Relaxed point defects in Mg14Ag13 (Pm-3m)

Each is one defect in a periodic cell, named by the atoms that it adds and removes. Nearby atoms may have rearranged, and its site needn't be the most stable one. Unless it was free, the lattice is the bulk crystal's, which may come from another functional.

One Mg vacancy (Ag26Mg27), relaxed in r2SCAN:
53
Lattice="9.9343 0 0 0 9.9343 0 0 0 9.9343" pbc="T T T"
Mg 1.579 1.579 1.579
Mg 4.935 1.637 1.637
Mg 8.291 1.579 1.579
Mg 1.637 4.935 1.637
Mg 4.935 4.935 1.615
Mg 8.233 4.935 1.637
Mg 4.935 8.233 1.637
Mg 1.579 8.291 1.579
Mg 8.29 8.29 1.579
Ag 3.269 3.269 3.269
Ag 6.6 3.27 3.27
Ag 9.902 3.256 3.256
Ag 3.27 6.6 3.27
Ag 6.6 6.6 3.27
Ag 9.902 6.614 3.257
Ag 3.256 9.902 3.256
Ag 6.614 9.902 3.257
Ag 9.902 9.902 3.343
Mg 1.637 1.637 4.935
Mg 4.935 1.615 4.935
Mg 8.233 1.637 4.935
Mg 1.615 4.935 4.935
Mg 4.934 4.934 4.934
Mg 8.255 4.935 4.935
Mg 1.637 8.233 4.935
Mg 8.233 8.233 4.935
Mg 4.935 8.255 4.935
Ag 9.902 9.902 6.526
Ag 3.27 3.27 6.6
Ag 6.6 3.27 6.6
Ag 9.902 3.257 6.614
Ag 3.27 6.6 6.6
Ag 6.6 6.6 6.6
Ag 9.902 6.613 6.613
Ag 3.257 9.902 6.614
Ag 6.613 9.902 6.613
Mg 4.935 1.637 8.233
Mg 1.637 4.935 8.233
Mg 8.233 4.935 8.233
Mg 4.935 8.233 8.233
Mg 1.579 1.579 8.291
Mg 8.29 1.579 8.29
Mg 4.935 4.935 8.255
Mg 1.579 8.29 8.29
Mg 8.29 8.29 8.29
Ag 3.256 3.256 9.902
Ag 6.614 3.257 9.902
Ag 9.902 3.343 9.902
Ag 9.902 6.526 9.902
Ag 3.257 6.614 9.902
Ag 6.613 6.613 9.902
Ag 3.343 9.902 9.902
Ag 6.526 9.902 9.902
